Relaxed structures from a DFT study of these cases:
- O in place of one Si atom in the top plane of the Si-terminated ZrSi2(021) surface; axes c < a < b
- O in place of one Si atom 0.4 Å below the Si-terminated ZrSi2(021) surface; axes c < a < b
- O in place of one Si atom 5.3 Å below the Si-terminated ZrSi2(021) surface; axes c < a < b
- O in place of one Si atom 5.6 Å below the Si-terminated ZrSi2(021) surface; axes c < a < b

They can include metastable forms, forms that only their symmetry keeps from distorting, and reference structures, such as a clean host or a free molecule. Many lattices were held, and may come from another functional. Learned potentials proposed many of the starting structures, and made any amorphous part.

A slab (1 O, 31 Si and 16 Zr atoms), relaxed in rev-vdW-DF2 with the first 16 atoms held:
48
Lattice="8.4584 0 0 -1.6152 7.2137 0 0 0 25.7" pbc="T T F"
Si 7.926 1.775 5.5
Si 7.119 5.381 5.5
Si 4.59 1.028 5.852
Si 3.782 4.634 5.852
Zr 1.922 0.43 6.544
Zr 1.115 4.037 6.544
Zr 6.049 3.248 6.8
Zr 5.241 6.855 6.8
Si 3.381 2.651 7.493
Si 2.574 6.258 7.493
Si 0.045 1.904 7.844
Si -0.763 5.511 7.844
Si 6.331 1.417 8.789
Si 5.524 5.024 8.789
Si 2.995 0.67 9.141
Si 2.187 4.277 9.141
Zr 0.329 0.074 9.843
Zr -0.479 3.679 9.843
Zr 4.465 2.894 10.144
Zr 3.655 6.501 10.143
Si 1.803 2.297 10.802
Si 0.994 5.905 10.793
Si 6.896 1.542 11.129
Si 6.082 5.153 11.132
Si 4.755 1.069 12.126
Si 3.935 4.669 12.133
Si 1.396 0.321 12.457
Si 0.595 3.919 12.451
Zr 6.384 3.314 13.103
Zr 5.571 6.939 13.121
Zr 2.056 6.169 13.421
Zr 2.883 2.521 13.453
Si 0.211 1.935 14.085
Si -0.616 5.544 14.053
Si 5.346 1.212 14.5
Si 4.61 4.807 14.475
Si 2.414 4.378 15.364
Si 3.266 0.687 15.577
Si 7.404 3.54 15.772
Si 6.637 7.202 15.828
Zr 4.002 6.538 16.409
Zr 4.673 2.979 16.493
Zr 0.445 5.715 16.584
Zr 1.296 2.286 16.679
Si 7.103 1.622 17.317
Si 6.329 5.194 17.302
Si 2.57 4.576 17.821
O 3.033 2.903 17.947

A slab (1 O, 31 Si and 16 Zr atoms), relaxed in rev-vdW-DF2 with the first 16 atoms held:
48
Lattice="8.4584 0 0 -1.6152 7.2137 0 0 0 25.7" pbc="T T F"
Si 7.926 1.775 5.5
Si 7.119 5.381 5.5
Si 4.59 1.028 5.852
Si 3.782 4.634 5.852
Zr 1.922 0.43 6.544
Zr 1.115 4.037 6.544
Zr 6.049 3.248 6.8
Zr 5.241 6.855 6.8
Si 3.381 2.651 7.493
Si 2.574 6.258 7.493
Si 0.045 1.904 7.844
Si -0.763 5.511 7.844
Si 6.331 1.417 8.789
Si 5.524 5.024 8.789
Si 2.995 0.67 9.141
Si 2.187 4.277 9.141
Zr 0.326 0.073 9.846
Zr -0.48 3.68 9.842
Zr 4.46 2.893 10.136
Zr 3.653 6.501 10.137
Si 1.797 2.301 10.804
Si 0.989 5.904 10.802
Si 6.894 1.552 11.133
Si 6.083 5.145 11.135
Si 4.747 1.068 12.116
Si 3.915 4.665 12.113
Si 1.401 0.316 12.469
Si 0.598 3.923 12.454
Zr 6.401 3.333 13.132
Zr 5.571 6.928 13.1
Zr 2.873 2.532 13.436
Zr 2.058 6.156 13.437
Si 0.212 1.938 14.113
Si -0.598 5.562 14.114
Si 4.516 4.801 14.439
Si 5.368 1.209 14.463
Si 2.329 4.31 15.428
Si 3.315 0.749 15.523
Si 6.556 7.165 15.693
Si 7.445 3.555 15.849
Zr 4.741 3.007 16.386
Zr 3.94 6.522 16.387
Zr 1.295 1.965 16.895
Zr 0.405 6 16.891
Si 7.003 1.577 17.244
Si 6.254 5.189 17.231
Si 2.592 4.37 17.747
O 1.677 0.384 18.047

A slab (1 O, 31 Si and 16 Zr atoms), relaxed in rev-vdW-DF2 with the first 16 atoms held:
48
Lattice="8.4584 0 0 -1.6152 7.2137 0 0 0 25.7" pbc="T T F"
Si 7.926 1.775 5.5
Si 7.119 5.381 5.5
Si 4.59 1.028 5.852
Si 3.782 4.634 5.852
Zr 1.922 0.43 6.544
Zr 1.115 4.037 6.544
Zr 6.049 3.248 6.8
Zr 5.241 6.855 6.8
Si 3.381 2.651 7.493
Si 2.574 6.258 7.493
Si 0.045 1.904 7.844
Si -0.763 5.511 7.844
Si 6.331 1.417 8.789
Si 5.524 5.024 8.789
Si 2.995 0.67 9.141
Si 2.187 4.277 9.141
Zr 0.323 0.074 9.842
Zr -0.485 3.679 9.84
Zr 4.46 2.895 10.142
Zr 3.656 6.499 10.139
Si 1.792 2.299 10.8
Si 0.986 5.903 10.796
Si 6.893 1.545 11.132
Si 6.095 5.155 11.136
Si 4.753 1.064 12.131
Si 3.97 4.68 12.143
Si 1.399 0.313 12.439
Si 0.587 3.923 12.444
Zr 6.38 3.32 13.117
Zr 5.581 6.941 13.123
Zr 2.867 2.54 13.407
Zr 2.065 6.142 13.396
Si 0.189 1.946 14.096
Si -0.632 5.541 14.138
Si 5.365 1.202 14.508
Si 4.624 4.829 14.506
Si 3.151 0.703 15.355
Si 2.461 4.354 15.409
Si 7.437 3.551 15.793
Si 6.655 7.2 15.79
Zr 4.736 2.932 16.511
Zr 3.919 6.594 16.524
Zr 1.326 2.238 16.593
Zr 0.497 5.759 16.663
Si 6.325 5.222 17.292
Si 3.329 0.762 17.78
Si 2.656 4.382 17.762
O 5.015 1.128 17.86

A slab (1 O, 31 Si and 16 Zr atoms), relaxed in rev-vdW-DF2 with the first 16 atoms held:
48
Lattice="8.4584 0 0 -1.6152 7.2137 0 0 0 25.7" pbc="T T F"
Si 7.926 1.775 5.5
Si 7.119 5.381 5.5
Si 4.59 1.028 5.852
Si 3.782 4.634 5.852
Zr 1.922 0.43 6.544
Zr 1.115 4.037 6.544
Zr 6.049 3.248 6.8
Zr 5.241 6.855 6.8
Si 3.381 2.651 7.493
Si 2.574 6.258 7.493
Si 0.045 1.904 7.844
Si -0.763 5.511 7.844
Si 6.331 1.417 8.789
Si 5.524 5.024 8.789
Si 2.995 0.67 9.141
Si 2.187 4.277 9.141
Zr 0.338 0.076 9.83
Zr -0.499 3.661 9.819
Zr 4.467 2.888 10.135
Zr 3.664 6.491 10.132
Si 1.809 2.36 10.705
Si 0.993 5.883 10.79
Si 6.868 1.532 11.124
Si 6.12 5.164 11.145
Si 4.708 1.029 12.131
Si 3.952 4.668 12.138
Si 0.542 3.946 12.43
O 0.935 0.811 12.978
Zr 6.341 3.297 13.109
Zr 5.644 6.95 13.12
Zr 2.77 2.483 13.369
Zr 2.039 6.098 13.413
Si 0.176 1.912 14.084
Si -0.63 5.409 14.141
Si 5.383 1.179 14.488
Si 4.548 4.815 14.488
Si 3.193 0.704 15.387
Si 2.369 4.295 15.368
Si 6.554 7.178 15.832
Si 7.355 3.586 15.852
Zr 4.667 2.929 16.436
Zr 3.859 6.537 16.459
Zr 1.244 2.16 16.661
Zr 0.445 5.786 16.653
Si 7.079 1.596 17.325
Si 6.288 5.235 17.337
Si 3.399 0.754 17.725
Si 2.583 4.353 17.707

A slab (1 O, 31 Si and 16 Zr atoms), relaxed in rev-vdW-DF2 with the first 16 atoms held:
48
Lattice="8.4584 0 0 -1.6152 7.2137 0 0 0 25.7" pbc="T T F"
Si 7.926 1.775 5.5
Si 7.119 5.381 5.5
Si 4.59 1.028 5.852
Si 3.782 4.634 5.852
Zr 1.922 0.43 6.544
Zr 1.115 4.037 6.544
Zr 6.049 3.248 6.8
Zr 5.241 6.855 6.8
Si 3.381 2.651 7.493
Si 2.574 6.258 7.493
Si 0.045 1.904 7.844
Si -0.763 5.511 7.844
Si 6.331 1.417 8.789
Si 5.524 5.024 8.789
Si 2.995 0.67 9.141
Si 2.187 4.277 9.141
Zr 0.333 0.06 9.795
Zr -0.466 3.658 9.831
Zr 4.45 2.884 10.144
Zr 3.668 6.5 10.12
Si 1.017 5.879 10.748
Si 1.755 2.226 10.913
Si 6.918 1.519 11.109
Si 6.164 5.176 11.132
Si 4.787 1.074 12.129
Si 4.017 4.714 12.125
Si 0.602 4.052 12.416
O 1.429 1.187 12.511
Zr 6.427 3.32 13.074
Zr 5.577 6.926 13.095
Zr 2.947 2.612 13.406
Zr 2.103 6.163 13.394
Si 0.328 1.889 13.856
Si -0.584 5.515 14.061
Si 5.463 1.238 14.483
Si 4.654 4.85 14.49
Si 3.292 0.755 15.364
Si 2.471 4.381 15.37
Si 8.29 0.011 15.706
Si 7.462 3.642 15.742
Zr 4.757 2.991 16.435
Zr 3.953 6.597 16.435
Zr 1.334 2.212 16.539
Zr 0.524 5.833 16.612
Si 7.202 1.641 17.202
Si 6.382 5.248 17.253
Si 3.46 0.811 17.7
Si 2.654 4.402 17.704

A slab (1 O, 31 Si and 16 Zr atoms), relaxed in rev-vdW-DF2 with the first 16 atoms held:
48
Lattice="8.4584 0 0 -1.6152 7.2137 0 0 0 25.7" pbc="T T F"
Si 7.926 1.775 5.5
Si 7.119 5.381 5.5
Si 4.59 1.028 5.852
Si 3.782 4.634 5.852
Zr 1.922 0.43 6.544
Zr 1.115 4.037 6.544
Zr 6.049 3.248 6.8
Zr 5.241 6.855 6.8
Si 3.381 2.651 7.493
Si 2.574 6.258 7.493
Si 0.045 1.904 7.844
Si -0.763 5.511 7.844
Si 6.331 1.417 8.789
Si 5.524 5.024 8.789
Si 2.995 0.67 9.141
Si 2.187 4.277 9.141
Zr 0.288 0.083 9.822
Zr -0.481 3.661 9.843
Zr 4.459 2.889 10.136
Zr 3.648 6.501 10.137
Si 1.797 2.268 10.784
Si 0.973 5.929 10.787
Si 6.751 1.515 11.12
Si 6.079 5.149 11.118
Si 3.922 4.666 12.133
Si 1.318 0.301 12.432
Si 0.581 3.91 12.44
O 4.418 0.98 12.834
Zr 6.392 3.35 13.104
Zr 5.582 6.91 13.105
Zr 2.867 2.447 13.399
Zr 2.014 6.224 13.399
Si 0.179 1.944 14.067
Si -0.627 5.54 14.059
Si 5.321 1.196 14.387
Si 4.575 4.812 14.498
Si 2.371 4.318 15.363
Si 3.19 0.715 15.504
Si 7.38 3.561 15.777
Si 6.592 7.143 15.788
Zr 4.666 2.934 16.423
Zr 3.857 6.555 16.422
Zr 1.233 2.187 16.66
Zr 0.431 5.756 16.665
Si 7.057 1.584 17.238
Si 6.286 5.185 17.318
Si 2.603 4.367 17.712
Si 3.39 0.757 17.804

A slab (1 O, 31 Si and 16 Zr atoms), relaxed in rev-vdW-DF2 with the first 16 atoms held:
48
Lattice="8.4584 0 0 -1.6152 7.2137 0 0 0 25.7" pbc="T T F"
Si 7.926 1.775 5.5
Si 7.119 5.381 5.5
Si 4.59 1.028 5.852
Si 3.782 4.634 5.852
Zr 1.922 0.43 6.544
Zr 1.115 4.037 6.544
Zr 6.049 3.248 6.8
Zr 5.241 6.855 6.8
Si 3.381 2.651 7.493
Si 2.574 6.258 7.493
Si 0.045 1.904 7.844
Si -0.763 5.511 7.844
Si 6.331 1.417 8.789
Si 5.524 5.024 8.789
Si 2.995 0.67 9.141
Si 2.187 4.277 9.141
Zr 0.291 0.077 9.846
Zr -0.485 3.667 9.855
Zr 4.459 2.83 10.151
Zr 3.626 6.561 10.156
Si 1.798 2.286 10.808
Si 0.993 5.92 10.803
Si 6.131 5.158 11.142
Si 6.787 1.522 11.231
O 5.037 1.134 11.463
Si 4.027 4.69 12.172
Si 1.47 0.333 12.448
Si 0.662 3.93 12.478
Zr 6.484 3.377 13.171
Zr 5.694 6.925 13.169
Zr 2.967 2.533 13.408
Zr 2.141 6.188 13.406
Si 0.295 1.966 14.108
Si -0.509 5.564 14.1
Si 5.414 1.213 14.44
Si 4.686 4.838 14.555
Si 3.332 0.746 15.423
Si 2.502 4.349 15.391
Si 7.522 3.577 15.825
Si 6.715 7.192 15.823
Zr 4.823 2.954 16.497
Zr 4.009 6.605 16.495
Zr 1.394 2.205 16.667
Zr 0.581 5.812 16.664
Si 7.251 1.619 17.332
Si 6.434 5.23 17.331
Si 2.726 4.401 17.736
Si 3.519 0.787 17.771
